Relaxed structures from a DFT study of these cases:
- an O vacancy with added N near the interface of amorphous Al2O3 on amorphous InGaZn4O7
- an O vacancy near the interface of amorphous Al2O3 on amorphous InGaZn4O7

They can include metastable forms and reference structures, such as a clean host or a free molecule. Learned potentials proposed many of the starting structures, and made any amorphous part.

A periodic cell (Al52Ga11In11NO154Zn44, charge +1), relaxed in r2SCAN:
273
Lattice="11 0 0 0 11 0 0 0 25.5228" pbc="T T T"
Zn 3.473 4.381 0.035
Zn 0.588 1.314 0.187
O 5.4 3.847 0.185
O 8.571 7.855 0.241
Zn 2.298 6.933 0.298
Al 10.711 4.595 0.442
Zn 5.028 8.748 0.351
Ga 6.605 0.518 0.508
In 7.432 5.999 0.519
Zn 10.538 7.93 0.483
O 6.936 9.747 0.617
O 3.146 8.824 0.761
O 8.226 3.88 0.861
Zn 8.798 2.075 1.224
O 2.975 5.605 1.448
O 5.901 7.306 1.358
O 3.904 1.803 1.675
O 10.524 1.488 1.87
O 6.931 1.52 2.063
In 5.513 3.136 2.213
O 10.884 4.505 2.237
O 0.851 7.626 2.154
In 7.707 8.432 2.156
Zn 4.463 6.528 2.368
O 8.166 6.337 2.533
Zn 1.393 5.76 2.628
Zn 2.407 8.885 2.615
Zn 10.778 10.819 2.825
O 9.551 9.296 2.971
Ga 3.056 0.921 3.084
O 1.712 10.641 3.071
Zn 0.38 2.751 3.205
O 4.914 4.873 3.272
In 9.09 4.882 3.634
O 3.826 7.916 3.629
O 6.98 9.64 3.65
Zn 10.657 7.827 3.701
O 4.471 0.01 3.809
Zn 6.378 0.687 3.831
O 2.219 2.442 3.816
O 5.559 2.536 4.338
Zn 5.29 8.985 4.433
O 2.01 5.495 4.476
Ga 8.669 10.033 4.612
O 10.249 3.382 4.724
In 3.451 3.866 4.718
O 10.316 0.16 4.79
Zn 5.852 5.741 4.75
O 10.011 6.336 4.943
O 1.005 8.397 5.003
Zn 2.686 7.325 5.126
O 7.654 4.989 5.241
Zn 1.027 10.345 5.344
O 7.712 0.471 5.35
O 6.416 7.379 5.537
Zn 4.357 0.532 5.695
In 0.435 4.857 5.77
O 8.994 8.645 5.768
Zn 9.483 1.584 5.926
Ga 8.182 6.886 5.908
O 4.74 4.697 6.059
O 2.511 0.275 6.189
In 6.519 3.253 6.171
O 5.128 9.772 6.197
O 1.916 3.613 6.654
In 10.767 7.993 6.747
O 3.343 7.756 6.872
Zn 6.695 10.829 6.921
O 5.442 1.488 7.018
Zn 1.605 1.679 7.051
O 8.25 2.472 7.149
Zn 5.443 8.173 7.246
O 0.626 6.178 7.435
Zn 2.893 9.624 7.425
O 0.82 9.592 7.467
O 10.774 1.53 7.575
O 8.845 6.942 7.715
Zn 4.737 5.141 7.952
O 6.295 4.05 8.192
Zn 2.42 6.802 8.237
O 6.806 9.604 8.407
Zn 9.755 2.892 8.544
Ga 2.035 3.859 8.533
O 5.659 6.767 8.53
Zn 4.295 1.218 8.574
Zn 0.093 10.914 8.669
Zn 7.045 2.372 8.794
O 2.614 2.139 8.892
Zn 7.33 5.627 8.883
O 3.903 10.332 8.93
Zn 10.284 5.732 8.967
O 3.183 5.146 9.12
In 8.388 8.531 9.223
O 8.829 4.485 9.334
O 0.445 4.032 9.406
O 9.567 10.178 9.684
O 2.347 7.773 9.834
O 5.744 1.407 9.927
O 8.61 2.059 10.068
Zn 5.718 10.231 10.059
O 10.435 7.188 10.231
O 1.2 0.006 10.277
O 7.554 7.065 10.428
Zn 5.547 7.283 10.396
In 2.871 9.63 10.692
Ga 8.585 0.388 10.818
In 2.184 1.724 10.999
Ga 1.08 7.293 11.047
Ga 8.45 3.691 11.11
Zn 3.482 5.128 11.231
O 4.783 8.843 11.237
O 6.624 3.926 11.316
O 7.234 10.299 11.29
Ga 5.439 2.488 11.38
Zn 0.438 4.409 11.383
Zn 10.819 10.028 11.436
O 3.736 3.207 11.508
O 3.535 0.33 11.794
O 9.633 4.956 11.83
Zn 8.994 6.947 11.757
O 4.955 6.151 11.937
O 1.713 5.794 12.023
O 1.21 8.833 12.043
O 9.772 0.438 12.205
O 0.734 2.673 12.158
O 9.413 8.654 12.638
Zn 6.476 5.306 12.763
O 8.453 2.66 12.867
Zn 4.735 7.848 12.978
Zn 7.748 9.576 13.015
O 5.661 1.623 13.104
Ga 10.186 2.006 13.142
Al 4.149 0.532 13.406
O 8.004 6.228 13.602
Zn 0.016 8.581 13.69
Zn 9.667 5.277 13.793
O 3.009 7.529 13.869
Zn 4.302 3.275 14.036
Al 1.999 6.074 14.024
Ga 7.112 2.433 14.102
O 6.342 8.311 14.094
Zn 1.577 2.675 14.152
O 2.708 4.427 14.213
O 0.211 6.661 14.212
O 3.207 1.664 14.263
O 6.17 4.075 14.318
O 4.228 9.976 14.314
O 0.213 1.236 14.407
O 10.503 3.71 14.386
O 7.199 10.63 14.584
O 1.236 9.617 14.831
Al 2.857 8.917 14.933
Al 7.564 7.301 14.968
Al 5.783 9.748 15.243
Al 0.355 10.986 15.549
O 7.786 1.886 15.746
O 9.045 7.803 15.828
O 9.698 10.407 15.94
Al 8.117 0.177 15.955
Al 5.873 4.765 16.048
O 4.328 5.688 16.006
O 1.802 6.004 15.978
Al 0.158 6.703 16.044
O 4.564 3.239 16.137
Al 10.731 3.759 16.108
Al 2.944 4.426 16.136
O 1.47 3.244 16.247
O 6.816 6.359 16.234
O 5.304 0.149 16.535
O 10.076 5.404 16.579
O 3.178 8.411 16.583
O 6.36 8.888 16.691
O 7.364 4.137 16.973
Al 9.712 8.953 16.958
O 0.878 0.515 17.063
Al 4.803 1.771 17.085
O 0.315 8.186 17.055
O 9.825 2.841 17.237
Al 3.48 6.482 17.4
Al 1.583 1.984 17.52
Al 7.929 2.515 17.52
Al 8.502 5.37 17.524
O 7.714 0.014 17.701
Al 6.391 7.449 17.797
Al 1.904 8.646 17.811
O 3.252 1.523 17.926
O 3.035 4.714 17.925
Al 6.052 10.241 17.962
O 6.126 2.321 18.193
O 4.99 6.546 18.438
O 7.747 6.59 18.581
O 2.382 7.186 18.614
O 9.435 9.395 18.661
O 2.182 10.019 18.841
O 1.055 2.922 18.918
O 8.75 1.887 19.095
Al 10.159 3.062 19.091
O 9.126 4.556 19.078
O 5.938 8.813 19.064
Al 8.906 0.121 19.215
Al 3.287 0.336 19.245
O 5.049 0.127 19.308
Al 2.452 4.166 19.471
Al 5.688 3.078 19.705
O 3.884 3.087 20.102
O 6.406 4.67 20.061
O 1.081 5.281 20.062
Al 5.148 5.917 20.081
O 0.671 8.384 20.145
Al 9.941 8.447 20.055
Al 8.139 5.576 20.156
O 10.63 0.234 20.255
Al 1.964 6.945 20.318
Al 1.131 10.12 20.407
O 9.301 6.929 20.5
Al 4.977 8.627 20.541
O 7.71 10.774 20.518
O 3.524 5.565 20.64
Al 6.065 0.323 20.846
O 2.393 0.413 20.788
O 10.485 3.033 20.939
O 3.246 8.316 20.959
O 5.855 2.051 21.138
O 5.81 7.156 21.192
Al 0.504 4.375 21.434
Al 10.695 1.426 21.646
O 9.453 9.135 21.633
O 5.221 9.97 21.629
Al 4.21 2.607 21.835
O 2.112 3.766 22.061
O 8.327 5.476 22.061
O 1.761 6.616 22.137
Al 8.975 7.237 22.219
Al 8.372 10.465 22.176
O 0.9 10.042 22.359
O 9.172 1.12 22.47
Al 3.225 5.325 22.499
Al 2.289 0.306 22.576
Al 2.904 8.065 22.723
O 3.903 1.136 22.782
O 4.641 4.054 22.819
O 6.775 0.29 22.921
O 0.996 1.602 22.949
O 10.734 4.768 23.024
Al 5.902 7.222 23.076
O 7.601 7.846 23.1
O 4.139 6.836 23.153
O 10.38 7.467 23.302
Al 5.019 10.553 23.349
Al 8.884 4.494 23.389
Al 10.562 9.286 23.367
Al 7.831 1.605 23.499
O 7.46 3.322 23.452
O 3.21 9.829 23.474
Al 0.765 6.347 23.675
Al 1.563 3.263 23.773
O 8.917 9.94 23.854
Al 5.947 4.166 24.017
O 2.23 5.099 24.106
O 5.724 8.897 24.071
O 6.375 5.848 24.197
O 1.876 7.862 24.21
Al 7.663 8.926 24.568
O 2.947 2.725 24.753
Al 2.069 9.553 24.987
O 5.029 0.422 25.061
O 0.249 9.547 25.085
O 8.042 1.263 25.182
O 0.384 3.158 25.188
N 9.001 4.712 25.308
O 2.165 0.288 25.482
Al 3.583 1.333 25.515
O 0.332 6.162 25.47

A periodic cell (Al52Ga11In11NO154Zn44, charge +2, net moment 1 μB), relaxed in r2SCAN:
273
Lattice="11 0 0 0 11 0 0 0 25.5228" pbc="T T T"
Zn 3.585 4.389 0.045
O 2.189 0.309 0.057
Al 3.622 1.349 0.073
Zn 0.548 1.296 0.201
O 5.542 3.916 0.188
O 8.564 7.777 0.203
Zn 2.279 6.929 0.324
Al 10.731 4.532 0.419
Zn 10.528 7.902 0.419
Zn 5.098 8.646 0.387
Ga 6.65 0.507 0.506
In 7.515 5.842 0.636
O 6.991 9.732 0.603
O 3.214 8.815 0.789
O 3.004 5.601 1.446
Zn 8.622 2.296 1.458
O 6.032 7.208 1.476
O 3.967 1.872 1.734
O 10.436 1.561 1.858
O 6.877 1.357 2.125
O 7.773 3.97 2.126
O 0.875 7.603 2.09
In 7.769 8.478 2.139
O 10.904 4.467 2.21
In 5.719 3.197 2.28
Zn 4.471 6.507 2.393
Zn 1.385 5.728 2.607
Zn 2.371 8.873 2.61
O 8.743 6.669 2.683
Zn 10.741 10.899 2.79
O 9.558 9.392 2.993
Ga 3.066 0.944 3.068
O 1.692 10.66 3.079
Zn 0.343 2.763 3.209
O 4.868 4.863 3.354
Zn 10.468 7.654 3.507
O 3.815 7.904 3.64
In 8.958 4.825 3.659
O 6.983 9.631 3.704
Zn 6.333 0.616 3.847
O 2.171 2.404 3.855
O 4.417 10.97 3.857
O 5.531 2.471 4.394
Zn 5.284 8.946 4.435
O 1.964 5.479 4.485
Ga 8.7 10.015 4.635
In 3.413 3.852 4.678
O 10.322 0.177 4.822
O 10.197 3.347 4.757
Zn 5.741 5.76 4.848
O 0.943 8.367 4.854
O 9.963 6.301 5.113
Zn 2.632 7.316 5.101
Zn 1.091 10.319 5.151
O 7.562 5.016 5.293
O 7.735 0.47 5.405
O 6.354 7.388 5.604
Zn 4.322 0.535 5.719
In 0.386 4.822 5.777
Zn 9.46 1.573 5.925
Ga 8.14 6.857 5.934
O 8.92 8.656 5.859
O 4.665 4.63 6.109
O 2.471 0.224 6.203
In 6.467 3.242 6.15
O 5.124 9.769 6.202
In 10.774 7.947 6.593
O 1.849 3.571 6.664
O 3.326 7.757 6.867
Zn 6.682 10.796 6.929
Zn 1.535 1.645 7.001
O 5.439 1.451 7.066
O 8.22 2.472 7.152
Zn 5.38 8.184 7.276
O 0.613 6.176 7.453
O 0.791 9.477 7.502
Zn 2.792 9.605 7.454
O 10.708 1.489 7.576
O 8.726 6.864 7.762
Zn 4.695 5.093 7.98
O 6.295 4.042 8.196
Zn 2.377 6.79 8.233
O 6.718 9.535 8.415
Ga 1.999 3.821 8.524
O 5.61 6.737 8.525
Zn 4.245 1.185 8.586
Zn 9.765 2.878 8.581
Zn 0.052 10.839 8.629
Zn 7.002 2.34 8.782
O 2.56 2.091 8.883
Zn 7.325 5.622 8.859
Zn 10.259 5.736 8.933
O 3.869 10.292 8.941
O 3.139 5.113 9.124
In 8.374 8.485 9.175
O 8.812 4.468 9.336
O 0.405 3.997 9.399
O 9.504 10.155 9.658
O 5.71 1.389 9.93
O 2.367 7.724 9.861
O 8.565 2.043 10.047
Zn 5.683 10.212 10.075
O 10.407 7.162 10.244
O 1.151 10.96 10.26
O 7.519 7.049 10.421
Zn 5.511 7.252 10.396
In 2.839 9.596 10.71
Ga 8.554 0.376 10.798
In 2.145 1.692 10.985
Ga 1.059 7.263 11.04
Ga 8.416 3.67 11.112
Zn 3.455 5.103 11.238
O 4.775 8.827 11.238
O 6.593 3.914 11.315
O 7.192 10.31 11.294
Ga 5.407 2.478 11.383
Zn 0.404 4.394 11.37
Zn 10.773 9.991 11.417
O 3.7 3.18 11.476
Zn 8.965 6.936 11.748
O 3.491 0.302 11.804
O 9.6 4.933 11.827
O 4.933 6.139 11.939
O 1.687 5.77 12.021
O 1.177 8.813 12.031
O 0.712 2.658 12.143
O 9.756 0.429 12.171
O 9.403 8.673 12.609
Zn 6.467 5.298 12.764
O 8.435 2.63 12.852
Zn 4.744 7.839 12.994
Zn 7.73 9.587 13.014
O 5.633 1.62 13.106
Ga 10.172 1.993 13.132
Al 4.123 0.524 13.411
O 8.005 6.246 13.58
Zn 0.002 8.584 13.692
Zn 9.656 5.266 13.789
O 3.001 7.527 13.852
Al 1.983 6.07 14
Ga 7.103 2.414 14.104
Zn 1.57 2.678 14.134
Zn 4.307 3.26 14.067
O 6.355 8.338 14.081
O 2.715 4.427 14.192
O 0.191 6.667 14.184
O 3.192 1.661 14.273
O 6.179 4.072 14.316
O 4.228 9.973 14.325
O 0.213 1.217 14.381
O 10.497 3.695 14.374
O 7.207 10.662 14.578
O 1.238 9.61 14.831
Al 2.86 8.904 14.937
Al 7.572 7.316 14.959
Al 5.794 9.776 15.249
Al 0.359 10.982 15.54
O 7.804 1.901 15.744
O 9.07 7.802 15.811
O 1.78 6 15.937
O 9.704 10.406 15.935
Al 8.128 0.19 15.963
Al 5.888 4.777 16.048
O 4.323 5.694 15.993
Al 0.143 6.72 16.021
O 4.577 3.256 16.14
Al 10.741 3.759 16.097
Al 2.925 4.454 16.112
O 1.48 3.25 16.232
O 6.772 6.389 16.192
O 5.323 0.163 16.539
O 10.091 5.401 16.555
O 3.18 8.389 16.584
O 6.412 8.918 16.682
O 7.394 4.162 16.966
Al 9.716 8.956 16.966
O 0.876 0.549 17.05
Al 4.828 1.789 17.093
O 0.32 8.187 17.056
O 9.844 2.854 17.243
Al 3.516 6.517 17.399
Al 1.61 2.009 17.523
Al 7.946 2.524 17.523
Al 8.563 5.351 17.543
O 7.733 0.055 17.712
Al 6.418 7.464 17.779
Al 1.905 8.643 17.828
O 3.273 1.535 17.919
O 3.037 4.746 17.9
Al 6.084 10.26 17.972
O 6.152 2.346 18.188
O 5.028 6.542 18.417
O 7.792 6.609 18.529
O 2.42 7.196 18.625
O 9.458 9.442 18.658
O 2.198 10.052 18.805
O 1.092 2.951 18.914
O 8.766 1.921 19.109
Al 10.191 3.075 19.108
O 9.181 4.587 19.093
O 5.952 8.823 19.053
Al 8.931 0.157 19.243
Al 3.322 0.348 19.239
O 5.083 0.143 19.317
Al 2.512 4.195 19.478
Al 5.743 3.107 19.712
O 6.455 4.705 20.04
O 3.939 3.119 20.084
O 1.138 5.293 20.065
Al 8.177 5.635 20.14
Al 5.189 5.942 20.076
O 0.715 8.415 20.121
Al 9.985 8.52 20.058
O 10.665 0.257 20.256
Al 2.011 6.965 20.333
Al 1.172 10.146 20.412
O 9.312 7.013 20.46
O 3.565 5.589 20.631
Al 5.021 8.66 20.562
O 7.743 10.81 20.556
O 2.439 0.421 20.777
Al 6.093 0.358 20.86
O 10.536 3.026 20.944
O 3.284 8.36 20.969
O 5.9 2.083 21.142
O 5.841 7.177 21.18
Al 0.586 4.352 21.418
Al 10.741 1.426 21.674
O 9.514 9.197 21.65
O 5.291 9.995 21.663
Al 4.245 2.646 21.84
O 8.353 5.553 22.006
O 2.202 3.756 22.055
O 1.814 6.647 22.141
Al 9.01 7.307 22.188
Al 8.392 10.491 22.231
O 0.951 10.059 22.35
O 9.231 1.133 22.529
Al 3.284 5.351 22.512
Al 2.351 0.316 22.57
Al 2.939 8.091 22.745
O 3.958 1.152 22.759
O 4.712 4.095 22.813
O 1.069 1.608 22.946
O 10.798 4.815 22.945
O 6.832 0.335 23.01
O 7.62 7.942 23.017
O 4.181 6.862 23.149
Al 5.946 7.247 23.076
Al 8.975 4.577 23.286
O 10.415 7.495 23.289
O 7.562 3.389 23.422
Al 10.607 9.317 23.372
Al 5.064 10.583 23.39
O 3.242 9.858 23.505
Al 7.904 1.663 23.567
Al 0.793 6.346 23.653
Al 1.662 3.25 23.786
O 8.956 9.955 23.903
Al 6.037 4.239 23.996
O 2.28 5.096 24.105
O 5.749 8.888 24.105
O 6.454 5.918 24.205
O 1.909 7.869 24.237
Al 7.695 8.895 24.562
O 3.048 2.733 24.767
Al 2.121 9.572 25.03
O 5.049 0.426 25.096
O 0.432 3.134 25.14
O 0.293 9.563 25.093
N 9.063 4.789 25.157
O 8.034 1.486 25.297
O 0.308 6.119 25.431

A periodic cell (Al52Ga11In11NO154Zn44, charge +1), relaxed in r2SCAN:
273
Lattice="11 0 0 0 11 0 0 0 25.5228" pbc="T T T"
O 2.228 0.274 0.089
Zn 0.4 0.964 0.119
Al 3.612 1.343 0.092
O 5.541 3.78 0.2
O 8.636 7.904 0.218
Zn 3.595 4.18 0.298
Al 10.75 4.237 0.444
Ga 6.654 0.564 0.51
Zn 10.572 8.011 0.489
Zn 5.188 8.786 0.467
O 7.005 9.789 0.6
In 7.686 5.933 0.685
O 3.287 8.755 0.715
O 3.096 5.721 1.278
O 6.085 7.254 1.447
Zn 8.66 2.208 1.539
O 3.952 1.936 1.726
O 10.461 1.509 1.853
O 7.871 3.968 2.046
O 0.78 7.608 2.001
O 6.902 1.365 2.145
O 0.107 4.394 2.132
In 7.79 8.511 2.161
In 5.789 3.217 2.32
Zn 1.474 5.807 2.433
Zn 4.527 6.561 2.381
Zn 2.357 8.824 2.524
O 8.716 6.61 2.584
Zn 10.804 10.883 2.88
O 9.572 9.384 2.987
O 1.738 10.621 2.998
Ga 3.075 0.927 3.056
Zn 0.395 2.726 3.212
O 4.874 4.893 3.3
Zn 10.489 7.667 3.538
O 3.799 7.926 3.589
In 8.939 4.825 3.686
O 6.973 9.613 3.684
O 4.454 10.998 3.82
Zn 6.352 0.64 3.896
O 2.201 2.379 3.864
O 5.569 2.539 4.382
O 1.985 5.479 4.354
Zn 5.262 8.979 4.442
Ga 8.681 10.03 4.636
O 10.219 3.373 4.685
In 3.434 3.849 4.669
O 10.327 0.167 4.831
Zn 5.728 5.766 4.843
O 0.928 8.345 4.835
O 9.967 6.291 5.036
Zn 2.625 7.306 5.058
O 7.557 5.035 5.288
Zn 1.024 10.271 5.314
O 7.712 0.45 5.39
O 6.353 7.402 5.558
Zn 4.318 0.532 5.703
In 0.428 4.843 5.7
O 8.941 8.631 5.799
Zn 9.463 1.583 5.941
Ga 8.12 6.876 5.93
O 4.657 4.665 6.092
O 2.476 0.241 6.182
In 6.478 3.251 6.199
O 5.081 9.769 6.212
O 1.871 3.598 6.625
In 10.76 7.921 6.613
O 3.284 7.731 6.813
Zn 6.665 10.806 6.932
O 5.424 1.469 7.029
Zn 1.563 1.664 7.003
O 8.235 2.495 7.151
Zn 5.389 8.165 7.253
O 0.611 6.148 7.413
O 0.79 9.517 7.403
Zn 2.878 9.603 7.406
O 10.751 1.5 7.583
O 8.768 6.893 7.732
Zn 4.695 5.121 7.981
O 6.26 4.041 8.217
Zn 2.38 6.798 8.209
O 6.785 9.596 8.427
Zn 9.745 2.879 8.547
Ga 1.995 3.848 8.498
O 5.609 6.76 8.532
Zn 4.268 1.197 8.571
Zn 0.078 10.848 8.614
Zn 7.03 2.361 8.796
O 2.593 2.134 8.865
Zn 7.311 5.627 8.865
Zn 10.257 5.72 8.926
O 3.885 10.309 8.922
O 3.128 5.133 9.122
In 8.386 8.504 9.177
O 8.805 4.475 9.339
O 0.414 4.01 9.392
O 9.547 10.155 9.676
O 2.353 7.756 9.821
O 5.719 1.394 9.925
O 8.593 2.045 10.068
Zn 5.718 10.225 10.067
O 10.425 7.164 10.214
O 1.193 10.978 10.227
O 7.534 7.07 10.422
Zn 5.53 7.283 10.391
In 2.865 9.615 10.684
Ga 8.579 0.374 10.814
In 2.163 1.707 10.956
Ga 1.072 7.277 11.018
Ga 8.437 3.684 11.098
Zn 3.471 5.111 11.209
O 4.777 8.843 11.247
O 6.614 3.906 11.332
O 7.202 10.345 11.333
Ga 5.424 2.474 11.375
Zn 0.418 4.402 11.356
Zn 10.817 10.014 11.389
O 3.721 3.19 11.506
Zn 8.985 6.944 11.731
O 3.489 0.321 11.812
O 9.618 4.949 11.823
O 4.94 6.139 11.93
O 1.699 5.783 12.013
O 1.194 8.816 12.02
O 0.737 2.667 12.14
O 9.79 0.424 12.185
O 9.389 8.643 12.634
Zn 6.471 5.307 12.75
O 8.459 2.644 12.868
Zn 4.734 7.836 12.975
Zn 7.736 9.574 13.019
O 5.643 1.624 13.115
Ga 10.192 1.992 13.118
Al 4.125 0.531 13.414
O 7.997 6.225 13.603
Zn 0.006 8.584 13.658
Zn 9.664 5.28 13.774
O 3.002 7.528 13.853
Zn 4.314 3.267 14.017
Al 1.988 6.074 13.981
Ga 7.113 2.43 14.094
Zn 1.584 2.688 14.115
O 6.323 8.299 14.122
O 2.736 4.441 14.192
O 0.204 6.67 14.194
O 3.205 1.668 14.294
O 6.185 4.079 14.315
O 4.217 9.979 14.332
O 0.214 1.247 14.402
O 10.527 3.724 14.36
O 7.195 10.608 14.61
O 1.226 9.603 14.819
Al 2.85 8.906 14.926
Al 7.572 7.3 14.962
Al 5.768 9.741 15.259
Al 0.363 10.985 15.526
O 7.774 1.882 15.753
O 9.039 7.829 15.83
O 1.801 5.998 15.949
Al 8.115 0.176 15.966
Al 5.89 4.766 16.038
O 4.363 5.719 15.999
Al 0.167 6.707 16.02
O 9.707 10.428 15.954
O 4.588 3.26 16.133
Al 10.745 3.773 16.079
Al 2.958 4.46 16.097
O 1.488 3.261 16.221
O 6.87 6.352 16.26
O 5.305 0.158 16.557
O 10.073 5.414 16.551
O 3.178 8.392 16.576
O 6.311 8.883 16.727
O 0.924 0.498 17.034
O 7.371 4.136 16.975
Al 9.73 8.964 16.956
Al 4.829 1.794 17.08
O 0.322 8.174 17.06
O 9.844 2.847 17.209
Al 3.531 6.502 17.403
Al 1.609 1.979 17.462
Al 7.942 2.526 17.51
Al 8.487 5.407 17.478
O 7.708 0.008 17.716
Al 6.403 7.462 17.828
Al 1.913 8.629 17.813
O 3.275 1.559 17.929
O 3.071 4.734 17.89
Al 6.05 10.239 17.982
O 6.138 2.339 18.215
O 5.016 6.554 18.479
O 7.773 6.618 18.585
O 2.434 7.188 18.628
O 9.457 9.428 18.658
O 2.219 10.018 18.814
O 1.08 2.919 18.865
Al 10.178 3.075 19.048
O 8.781 1.894 19.076
O 9.156 4.58 19.051
O 5.966 8.825 19.127
Al 8.904 0.131 19.214
Al 3.307 0.342 19.215
O 5.061 0.137 19.323
Al 2.458 4.114 19.371
Al 5.699 3.136 19.709
Al 9.992 8.503 20.05
O 3.895 3.162 20.113
O 6.428 4.719 20.072
O 1.188 5.25 20.052
Al 8.187 5.624 20.121
Al 5.174 5.964 20.146
O 0.716 8.383 20.109
O 10.676 0.216 20.268
Al 2.045 6.933 20.331
Al 1.195 10.106 20.386
O 9.341 6.99 20.474
Al 5.005 8.685 20.617
O 7.721 10.852 20.554
O 2.444 0.405 20.767
Al 6.066 0.391 20.84
O 3.57 5.659 20.752
O 10.551 3.015 20.887
O 3.265 8.377 21.009
O 5.856 2.112 21.152
O 5.759 7.199 21.314
Al 0.599 4.322 21.386
Al 10.732 1.426 21.62
O 9.469 9.206 21.627
O 5.284 10.042 21.687
Al 4.212 2.675 21.869
O 8.283 5.58 21.997
O 2.186 3.741 22.123
O 1.767 6.663 22.157
Al 8.959 7.333 22.174
Al 8.381 10.547 22.212
O 1.016 9.928 22.322
Al 2.36 0.277 22.549
O 9.228 1.183 22.507
Al 3.212 5.344 22.561
Al 2.77 8.163 22.734
O 3.932 1.163 22.782
O 10.758 4.83 22.844
O 1.061 1.534 22.89
O 4.682 4.123 22.879
O 6.84 0.39 23.036
O 7.608 7.93 23.084
Al 5.915 7.281 23.178
Al 8.988 4.644 23.259
O 10.372 7.524 23.267
Al 10.596 9.328 23.334
O 4.057 6.91 23.371
Al 5.073 10.61 23.41
O 7.618 3.457 23.538
O 3.222 9.84 23.529
Al 7.936 1.704 23.597
Al 0.685 6.325 23.627
Al 1.615 3.157 23.791
O 8.963 10.001 23.867
Al 6.024 4.248 24.067
O 5.746 8.931 24.118
O 2.093 5.124 24.168
O 6.427 5.929 24.308
O 1.742 7.856 24.304
Al 7.72 8.953 24.573
O 3.005 2.73 24.784
O 0.325 2.901 25.043
O 5.051 0.446 25.109
N 9.341 5.081 25.081
Al 2.13 9.554 25.068
O 0.281 9.739 25.059
Zn 3.104 6.817 25.23
O 8.085 1.483 25.316
O 10.693 5.903 25.266
